Relaxed structures: Pbcn V2C(111) on Ccce AuSn4(010)

2 cells of V2C(111) on 2 of AuSn4(010), with [10-1] along [100]; the film is strained by +0.2% and −5.0% in the plane and +2.0% along its normal. The learned potential PET-MAD placed the film on the substrate, for up to three pairs of terminations. DFT then relaxed up to 6 Å on each side of the interface, with the rest of the substrate held and the rest of the film rigid, and the same atoms of each slab alone.

The interface (8 Au, 32 C, 32 Sn and 64 V atoms), relaxed in r2SCAN+rVV10:
136
Lattice="0 6.5326 0 -13.0314 0 0 0 0 35.84" pbc="T T F"
Au -6.519 6.525 7.011
Au -0.003 6.525 7.011
Sn -8.376 1.823 7.396
Sn -1.86 1.823 7.396
Sn -11.178 4.697 7.391
Sn -4.662 4.697 7.391
Sn -11.224 1.851 7.452
Sn -4.708 1.851 7.452
Sn -8.334 4.671 7.456
Sn -1.818 4.671 7.456
Sn -11.956 1.083 10.257
Sn -5.44 1.083 10.257
Sn -8.697 2.194 10.287
Sn -2.182 2.194 10.287
Sn -10.851 4.349 10.289
Sn -4.335 4.349 10.289
Sn -7.588 5.458 10.258
Sn -1.073 5.458 10.258
Au -9.774 0 11.811
Au -3.258 0 11.811
Au -6.516 3.266 11.811
Au 0 3.266 11.811
Sn -7.379 0.891 13.046
Sn -8.858 4.186 13.125
Sn -1.065 1.037 13.282
Sn -2.023 4.454 13.407
Sn -10.962 2.135 13.455
Sn -4.291 2.256 13.47
Sn -5.232 5.368 13.463
Sn -11.931 5.486 13.652
Sn -8.61 0.971 15.575
Sn -9.206 4.648 15.992
Sn -1.821 1.307 16.085
Sn -3.501 5.28 16.105
Au -4.316 2.48 16.222
Au -10.778 2.373 16.393
Sn -12.141 6.416 16.676
Sn -6.061 0.565 16.919
Sn -0.152 3.602 16.915
Sn -6.502 3.998 17.03
V -8.232 2.221 18.007
V -1.527 5.738 18.059
V -9.601 0.146 18.18
V -2.83 3.51 18.189
V -3.283 0.885 18.542
V -9.873 4.026 18.644
V -4.969 5.221 18.848
V -11.671 1.864 18.917
C -8.479 5.405 19.038
C -5.187 0.569 19.095
C -1.852 2.127 19.067
C -11.78 3.761 19.113
V -5.431 2.493 19.194
V -11.917 5.681 19.376
V -7.101 0.245 19.621
V -0.598 3.542 19.741
C -7.322 2.196 19.799
C -3.988 3.834 19.787
C -10.557 0.561 19.872
C -0.784 5.511 19.881
V -7.391 4.165 20.059
V -0.864 0.923 20.181
V -9.244 2.006 20.349
V -2.703 5.295 20.375
V -2.99 2.49 20.814
V -9.496 5.753 20.827
V -4.67 0.529 21.11
V -11.19 3.773 21.149
V -4.946 4.244 21.521
V -11.463 0.961 21.61
V -6.81 2.116 21.747
V -0.305 5.386 21.832
C -6.86 4.044 22.044
C -0.359 0.785 22.113
C -10.146 2.408 22.07
C -3.648 5.684 22.061
V -7.048 5.989 22.214
V -0.55 2.73 22.267
V -8.752 3.793 22.624
V -2.263 0.534 22.651
C -5.695 0.859 22.805
C -2.455 2.481 22.786
C -12.201 4.119 22.825
C -8.943 5.74 22.786
V -9.016 1.139 23.07
V -2.525 4.41 23.071
V -4.377 2.306 23.271
V -10.873 5.565 23.283
V -11.14 2.775 23.768
V -4.624 6.042 23.768
V -12.862 0.749 24.054
V -6.347 4.015 24.054
V -6.609 1.227 24.542
V -0.093 4.493 24.542
V -1.965 2.368 24.75
V -8.48 5.634 24.75
C -8.531 1.02 25.043
C -5.282 2.665 25.003
C -2.015 4.287 25.043
C -11.797 5.931 25.003
V -8.709 2.954 25.21
V -2.194 6.221 25.21
V -10.443 0.798 25.574
V -3.927 4.065 25.574
C -0.835 1.095 25.734
C -10.641 2.747 25.695
C -7.35 4.361 25.734
C -4.125 6.013 25.695
V -4.158 1.408 26.012
V -10.674 4.674 26.012
V -12.561 2.544 26.206
V -6.046 5.811 26.206
V -6.268 3.028 26.697
V -12.783 6.294 26.697
V -8.085 0.936 27.067
V -1.569 4.203 27.067
V -1.736 1.476 27.455
V -8.252 4.742 27.455
V -10.198 2.606 27.631
V -3.682 5.872 27.631
C -0.469 2.919 28.028
C -6.985 6.185 28.028
C -3.615 1.239 28.072
C -10.13 4.506 28.072
V -3.83 3.176 28.184
V -10.346 6.442 28.184
V -5.599 1.094 28.26
V -12.114 4.36 28.26
C -9.178 1.418 28.731
V -12.274 1.637 28.686
C -2.662 4.684 28.731
V -5.759 4.904 28.686
V -7.706 2.793 28.833
C -5.725 2.959 28.837
V -1.19 6.06 28.833
C -12.24 6.225 28.837

The strained slab of Pbcn V2C(111) alone (32 C and 64 V atoms), relaxed in r2SCAN+rVV10:
96
Lattice="0 6.5326 0 -13.0314 0 0 0 0 24" pbc="T T F"
V -7.814 3.075 6.677
V -1.298 6.341 6.677
V -9.557 0.241 6.778
V -3.042 3.507 6.778
V -3.371 0.726 7.284
C -1.864 2.083 7.313
V -9.886 3.992 7.284
C -8.38 5.35 7.313
C -5.338 0.51 7.455
V -11.77 1.849 7.462
C -11.854 3.776 7.455
V -5.254 5.115 7.462
V -5.425 2.439 7.799
V -11.94 5.706 7.799
V -7.195 0.328 8.129
V -0.68 3.594 8.129
C -10.556 0.598 8.349
C -4.04 3.864 8.349
C -7.301 2.276 8.381
C -0.785 5.543 8.381
V -0.849 0.995 8.687
V -7.365 4.261 8.687
V -9.233 2.074 8.831
V -2.717 5.34 8.831
V -2.949 2.48 9.276
V -9.465 5.746 9.276
V -4.719 0.516 9.609
V -11.234 3.783 9.609
V -11.442 0.955 10.082
V -4.926 4.221 10.082
V -6.826 2.14 10.316
V -0.311 5.406 10.316
C -0.337 0.795 10.628
C -10.164 2.43 10.555
C -6.852 4.061 10.628
C -3.648 5.696 10.555
V -0.552 2.741 10.741
V -7.068 6.007 10.741
V -2.26 0.54 11.143
V -8.776 3.806 11.143
C -5.694 0.861 11.314
C -2.45 2.494 11.272
C -12.21 4.127 11.314
C -8.966 5.761 11.272
V -9.029 1.158 11.568
V -2.513 4.424 11.568
V -4.366 2.297 11.784
V -10.881 5.563 11.784
V -11.14 2.784 12.273
V -4.624 6.051 12.273
V -12.863 0.758 12.559
V -6.347 4.024 12.559
V -6.609 1.236 13.047
V -0.093 4.502 13.047
V -1.965 2.377 13.254
V -8.48 5.643 13.254
C -8.531 1.029 13.548
C -5.282 2.674 13.508
C -2.015 4.295 13.548
C -11.798 5.94 13.508
V -8.71 2.963 13.715
V -2.194 6.229 13.715
V -10.443 0.807 14.079
V -3.928 4.074 14.079
C -0.835 1.104 14.239
C -10.641 2.756 14.2
C -7.35 4.37 14.239
C -4.125 6.022 14.2
V -4.158 1.417 14.517
V -10.674 4.683 14.517
V -12.561 2.553 14.71
V -6.046 5.819 14.71
V -6.268 3.037 15.201
V -12.784 6.303 15.201
V -8.085 0.945 15.571
V -1.569 4.211 15.571
V -1.736 1.485 15.96
V -8.252 4.751 15.96
V -10.198 2.615 16.136
V -3.682 5.881 16.136
C -0.469 2.928 16.532
C -6.985 6.194 16.532
C -3.615 1.248 16.577
C -10.131 4.515 16.577
V -3.83 3.185 16.689
V -10.346 6.451 16.689
V -5.599 1.103 16.765
V -12.115 4.369 16.765
C -9.178 1.427 17.236
V -12.274 1.646 17.19
C -2.662 4.693 17.236
V -5.759 4.913 17.19
V -7.706 2.802 17.337
C -5.725 2.967 17.341
V -1.19 6.068 17.337
C -12.24 6.234 17.341

The interface (8 Au, 32 C, 32 Sn and 64 V atoms), relaxed in r2SCAN+rVV10:
136
Lattice="0 6.5326 0 -13.0314 0 0 0 0 35.84" pbc="T T F"
Au -6.519 6.525 6.838
Au -0.003 6.525 6.838
Sn -8.376 1.823 7.223
Sn -1.86 1.823 7.223
Sn -11.178 4.697 7.218
Sn -4.662 4.697 7.218
Sn -11.224 1.851 7.279
Sn -4.708 1.851 7.279
Sn -8.334 4.671 7.283
Sn -1.818 4.671 7.283
Sn -11.956 1.083 10.084
Sn -5.44 1.083 10.084
Sn -8.697 2.194 10.114
Sn -2.182 2.194 10.114
Sn -10.851 4.349 10.115
Sn -4.335 4.349 10.115
Sn -7.588 5.458 10.085
Sn -1.073 5.458 10.085
Au -9.774 0 11.638
Au -3.258 0 11.638
Au -6.516 3.266 11.638
Au 0 3.266 11.638
Sn -1.026 1.01 13.078
Sn -7.646 1.089 13.217
Sn -10.863 2.229 13.176
Sn -2.134 4.315 13.184
Sn -8.632 4.358 13.187
Sn -5.393 5.484 13.243
Sn -4.401 2.208 13.279
Sn -11.869 5.489 13.273
Sn -2.513 1.23 15.559
Au -11.553 2.309 15.841
Sn -3.677 5.044 15.806
Sn -8.97 1.432 15.93
Sn -10.48 4.949 15.947
Sn -0.7 3.927 16.024
Sn -7.333 3.985 15.989
Au -4.919 2.649 16.281
Sn -6.163 0.24 16.596
Sn -12.909 0.13 16.86
V -2.414 2.76 17.778
V -8.681 5.994 17.765
V -9.129 3.232 18.179
V -2.62 6.449 18.201
V -10.889 1.184 18.424
V -4.497 4.401 18.449
C -1.306 1.409 18.597
C -11.056 3.089 18.591
C -7.695 4.595 18.597
C -4.576 6.322 18.594
V -11.24 5.006 18.81
V -4.75 1.699 18.896
V -12.955 2.869 19.091
C -6.655 1.518 19.321
C -0.139 4.8 19.259
V -6.438 6.088 19.276
C -9.8 6.377 19.343
C -3.371 3.136 19.428
V -0.173 0.192 19.652
V -6.692 3.403 19.714
V -8.519 1.309 19.925
V -2.008 4.58 19.905
V -2.311 1.769 20.357
V -8.812 5.009 20.354
V -10.517 3.064 20.642
V -3.988 6.329 20.663
V -10.771 0.231 21.072
V -4.274 3.517 21.133
V -12.608 4.673 21.3
V -6.109 1.393 21.379
C -12.679 0.072 21.611
C -9.484 1.69 21.599
C -2.946 4.964 21.604
C -6.19 3.326 21.653
V -12.894 2.021 21.75
V -6.38 5.276 21.796
V -8.087 3.071 22.196
V -1.542 6.338 22.175
C -1.747 1.754 22.33
C -11.522 3.396 22.342
C -8.28 5.021 22.332
C -4.988 0.12 22.361
V -8.348 0.424 22.607
V -1.823 3.69 22.604
V -3.673 1.572 22.828
V -10.203 4.835 22.818
V -10.473 2.033 23.295
V -3.939 5.303 23.302
V -12.175 0.031 23.608
V -5.66 3.298 23.608
V -5.912 0.527 24.074
V -12.427 3.794 24.074
V -1.275 1.662 24.297
V -7.79 4.929 24.297
C -7.84 0.321 24.561
C -4.588 1.951 24.557
C -1.324 3.587 24.561
C -11.103 5.217 24.557
V -8.026 2.258 24.731
V -1.51 5.524 24.731
V -9.748 0.085 25.122
V -3.232 3.351 25.122
C -0.144 0.384 25.282
C -9.941 2.026 25.275
C -6.66 3.65 25.282
C -3.425 5.292 25.275
V -3.486 0.679 25.577
V -10.001 3.945 25.577
V -11.877 1.842 25.732
V -5.362 5.109 25.732
V -5.578 2.321 26.256
V -12.093 5.587 26.256
V -7.372 0.333 26.532
V -0.857 3.599 26.532
V -1.065 0.747 27.007
V -7.581 4.013 27.007
V -9.48 1.87 27.233
V -2.964 5.136 27.233
C -12.784 2.243 27.415
C -6.268 5.509 27.415
C -2.936 0.507 27.648
C -9.452 3.773 27.648
V -3.14 2.453 27.718
V -9.656 5.719 27.718
V -4.905 0.382 27.925
V -11.421 3.649 27.925
V -11.638 0.946 28.335
V -5.123 4.212 28.335
C -8.407 0.67 28.399
C -5.02 2.294 28.372
C -1.891 3.937 28.399
C -11.536 5.56 28.372
V -6.982 2.126 28.508
V -0.467 5.392 28.508
V -0.674 2.63 29.018
V -7.19 5.896 29.018

The strained slab of Pbcn V2C(111) alone (32 C and 64 V atoms), relaxed in r2SCAN+rVV10:
96
Lattice="0 6.5326 0 -13.0314 0 0 0 0 25.6" pbc="T T F"
V -2.34 2.772 7.231
V -8.855 6.038 7.231
V -9.088 3.228 7.72
V -2.573 6.494 7.72
C -1.153 1.422 7.822
C -11.054 3.061 7.844
C -7.668 4.688 7.822
C -4.538 6.327 7.844
V -10.94 1.131 7.897
V -4.424 4.398 7.897
V -4.673 1.697 8.239
V -11.188 4.963 8.239
C -6.609 1.569 8.573
V -12.917 2.87 8.553
C -0.093 4.835 8.573
V -6.402 6.137 8.553
C -3.299 3.105 8.804
C -9.815 6.372 8.804
V -0.091 0.207 8.999
V -6.607 3.473 8.999
V -8.475 1.323 9.244
V -1.959 4.589 9.244
V -2.223 1.736 9.699
V -8.739 5.003 9.699
V -10.483 3.038 9.986
V -3.967 6.304 9.986
V -10.737 0.228 10.481
V -4.222 3.495 10.481
V -6.072 1.394 10.672
V -12.588 4.66 10.672
C -12.657 0.06 10.965
C -9.429 1.693 10.956
C -6.141 3.326 10.965
C -2.913 4.96 10.956
V -12.858 2.005 11.115
V -6.343 5.271 11.115
V -8.037 3.067 11.527
V -1.521 6.333 11.527
C -4.967 0.12 11.686
C -1.719 1.75 11.678
C -11.483 3.387 11.686
C -8.235 5.017 11.678
V -8.302 0.419 11.947
V -1.786 3.686 11.947
V -3.646 1.552 12.165
V -10.162 4.819 12.165
V -10.434 2.03 12.642
V -3.918 5.296 12.642
V -12.142 0.02 12.949
V -5.626 3.287 12.949
V -5.878 0.516 13.416
V -12.394 3.783 13.416
V -1.241 1.651 13.639
V -7.757 4.918 13.639
C -7.807 0.31 13.902
C -4.554 1.94 13.898
C -1.291 3.576 13.902
C -11.07 5.206 13.898
V -7.992 2.247 14.072
V -1.477 5.513 14.072
V -9.714 0.074 14.463
V -3.199 3.34 14.463
C -0.111 0.373 14.623
C -9.907 2.015 14.616
C -6.627 3.639 14.623
C -3.392 5.281 14.616
V -3.452 0.668 14.919
V -9.968 3.934 14.919
V -11.844 1.831 15.073
V -5.328 5.097 15.073
V -5.544 2.31 15.598
V -12.06 5.576 15.598
V -7.339 0.321 15.873
V -0.823 3.588 15.873
V -1.032 0.736 16.348
V -7.548 4.002 16.348
V -9.446 1.858 16.574
V -2.93 5.125 16.574
C -12.751 2.232 16.756
C -6.235 5.498 16.756
C -2.903 0.496 16.989
C -9.419 3.762 16.989
V -3.107 2.442 17.059
V -9.623 5.708 17.059
V -4.872 0.371 17.266
V -11.387 3.637 17.266
C -8.373 0.659 17.74
V -11.605 0.935 17.676
C -4.987 2.283 17.713
C -1.858 3.926 17.74
V -5.089 4.201 17.676
C -11.503 5.549 17.713
V -6.949 2.115 17.849
V -0.433 5.381 17.849
V -0.641 2.619 18.359
V -7.157 5.885 18.359

The interface (8 Au, 32 C, 32 Sn and 64 V atoms), relaxed in r2SCAN+rVV10:
136
Lattice="0 6.5326 0 -13.0314 0 0 0 0 35.84" pbc="T T F"
Au -6.519 6.525 6.854
Au -0.003 6.525 6.854
Sn -8.376 1.823 7.24
Sn -1.86 1.823 7.24
Sn -11.178 4.697 7.235
Sn -4.662 4.697 7.235
Sn -11.224 1.851 7.295
Sn -4.708 1.851 7.295
Sn -8.334 4.671 7.299
Sn -1.818 4.671 7.299
Sn -11.956 1.083 10.1
Sn -5.44 1.083 10.1
Sn -8.697 2.194 10.131
Sn -2.182 2.194 10.131
Sn -10.851 4.349 10.132
Sn -4.335 4.349 10.132
Sn -7.588 5.458 10.101
Sn -1.073 5.458 10.101
Au -9.774 0 11.654
Au -3.258 0 11.654
Au -6.516 3.266 11.654
Au 0 3.266 11.654
Sn -8.764 4.22 12.924
Sn -7.498 0.966 13.095
Sn -1.027 1.002 13.053
Sn -2.28 4.301 13.12
Sn -11.936 5.439 13.216
Sn -10.85 2.146 13.252
Sn -5.356 5.398 13.331
Sn -4.379 2.183 13.403
Sn -9.221 4.838 15.652
Sn -1.484 0.987 15.892
Sn -8.121 1.133 15.959
Sn -2.585 4.716 16.043
Au -10.521 2.34 16.085
Au -4.146 2.322 16.162
Sn -12.798 3.723 16.248
Sn -11.728 6.45 16.158
Sn -5.341 6.271 16.547
Sn -6.605 3.466 16.926
V -7.858 5.751 17.975
V -3.101 0.346 18.107
V -1.433 2.525 18.152
V -9.634 3.638 18.235
C -6.56 0.591 18.419
C -3.348 2.251 18.443
C -9.804 5.55 18.406
C -0.026 3.891 18.455
V -9.96 0.96 18.582
V -3.481 4.223 18.643
V -11.691 5.331 18.922
V -5.204 2.021 18.971
C -11.919 0.741 19.067
C -5.408 3.971 19.137
C -2.093 5.619 19.148
C -8.602 2.317 19.183
V -11.891 2.664 19.417
V -5.423 5.91 19.477
V -0.792 0.513 19.637
V -7.292 3.74 19.703
V -7.577 0.972 20.118
V -1.057 4.311 20.107
V -9.252 5.546 20.436
V -2.746 2.29 20.46
V -9.539 2.727 20.928
V -3.029 6.021 20.92
V -11.375 0.62 21.097
V -4.854 3.89 21.13
C -1.695 0.922 21.363
C -11.462 2.557 21.387
C -8.228 4.181 21.39
C -4.943 5.819 21.419
V -11.642 4.512 21.54
V -5.134 1.242 21.553
V -0.312 2.314 21.944
V -6.83 5.567 21.967
C -7.028 0.982 22.107
C -3.746 2.62 22.141
C -0.504 4.26 22.097
C -10.267 5.892 22.128
V -7.102 2.915 22.393
V -0.575 6.196 22.382
V -8.949 0.795 22.608
V -2.425 4.074 22.608
V -2.696 1.261 23.088
V -9.23 4.531 23.091
V -10.917 2.537 23.364
V -4.394 5.807 23.375
V -4.668 3.017 23.857
V -11.184 6.283 23.857
V -6.538 0.892 24.064
V -0.022 4.159 24.064
C -9.863 1.179 24.337
C -6.594 2.812 24.345
C -3.348 4.445 24.337
C -0.078 6.078 24.345
V -0.264 1.48 24.51
V -6.779 4.746 24.51
V -8.503 2.579 24.898
V -1.987 5.845 24.898
C -2.177 1.25 25.063
C -11.925 2.876 25.052
C -8.693 4.516 25.063
C -5.41 6.143 25.052
V -2.231 3.171 25.343
V -8.747 6.437 25.343
V -4.112 1.066 25.52
V -10.628 4.332 25.52
V -10.857 1.545 26.041
V -4.341 4.812 26.041
V -6.152 2.797 26.328
V -12.668 6.063 26.328
V -6.336 0.004 26.753
V -12.851 3.27 26.753
V -1.722 1.093 27.04
V -8.238 4.359 27.04
C -5.035 1.463 27.219
C -11.551 4.729 27.219
C -1.759 3.034 27.296
C -8.274 6.301 27.296
V -8.441 1.71 27.555
V -1.925 4.977 27.555
V -3.697 2.871 27.698
V -10.213 6.137 27.698
V -3.94 0.152 28.172
C -10.3 1.501 28.193
C -7.177 3.155 28.207
V -10.456 3.418 28.172
C -3.785 4.767 28.193
C -0.661 6.421 28.207
V -12.248 1.27 28.355
V -5.732 4.537 28.355
V -6.02 1.773 28.851
V -12.535 5.04 28.851
V -0.8 2.95 28.996
V -7.316 6.217 28.996

The strained slab of Pbcn V2C(111) alone (32 C and 64 V atoms), relaxed in r2SCAN+rVV10:
96
Lattice="0 6.5326 0 -13.0314 0 0 0 0 24" pbc="T T F"
C -3.333 2.324 6.628
V -1.361 2.475 6.597
C -9.849 5.59 6.628
V -7.877 5.741 6.597
V -3.237 0.38 6.824
C -6.434 0.549 6.77
V -9.753 3.646 6.824
C -12.95 3.815 6.77
V -9.969 0.93 7.178
V -3.453 4.196 7.178
V -5.219 2.079 7.302
V -11.734 5.346 7.302
C -11.944 0.762 7.383
C -5.428 4.029 7.383
C -8.563 2.345 7.461
C -2.047 5.611 7.461
V -11.875 2.66 7.809
V -5.359 5.926 7.809
V -0.78 0.516 8.03
V -7.295 3.782 8.03
V -7.496 1.052 8.388
V -0.98 4.318 8.388
V -2.747 2.256 8.77
V -9.263 5.522 8.77
V -9.53 2.724 9.287
V -3.014 5.99 9.287
V -11.383 0.589 9.459
V -4.868 3.856 9.459
C -1.688 0.92 9.748
C -8.203 4.186 9.748
C -11.443 2.537 9.777
C -4.927 5.803 9.777
V -5.122 1.231 9.885
V -11.638 4.498 9.885
V -0.308 2.316 10.297
V -6.823 5.582 10.297
C -7.024 0.99 10.428
C -0.508 4.256 10.428
C -3.745 2.608 10.477
C -10.261 5.874 10.477
V -7.08 2.915 10.735
V -0.564 6.182 10.735
V -8.943 0.776 10.95
V -2.427 4.043 10.95
V -2.704 1.253 11.44
V -9.22 4.519 11.44
V -10.911 2.517 11.729
V -4.396 5.783 11.729
V -4.665 2.998 12.206
V -11.18 6.265 12.206
V -6.535 0.874 12.412
V -0.019 4.141 12.412
C -9.86 1.161 12.685
C -6.591 2.794 12.693
C -3.345 4.427 12.685
C -0.075 6.06 12.693
V -0.261 1.461 12.858
V -6.776 4.728 12.858
V -8.5 2.56 13.246
V -1.984 5.827 13.246
C -2.174 1.232 13.411
C -11.922 2.858 13.401
C -8.69 4.498 13.411
C -5.407 6.124 13.401
V -2.228 3.153 13.692
V -8.743 6.419 13.692
V -4.109 1.048 13.869
V -10.625 4.314 13.869
V -10.853 1.527 14.39
V -4.338 4.793 14.39
V -6.149 2.779 14.677
V -12.665 6.045 14.677
V -12.848 3.252 15.101
V -6.332 6.518 15.101
V -1.719 1.075 15.388
V -8.234 4.341 15.388
C -5.032 1.445 15.568
C -1.756 3.016 15.645
C -11.548 4.711 15.568
C -8.271 6.282 15.645
V -8.438 1.692 15.903
V -1.922 4.958 15.903
V -3.694 2.853 16.046
V -10.209 6.119 16.046
V -3.937 0.134 16.52
C -10.297 1.483 16.541
V -10.453 3.4 16.52
C -3.781 4.749 16.541
C -7.173 3.137 16.555
C -0.658 6.403 16.555
V -12.245 1.252 16.703
V -5.729 4.518 16.703
V -6.016 1.755 17.199
V -12.532 5.021 17.199
V -0.797 2.932 17.345
V -7.312 6.198 17.345
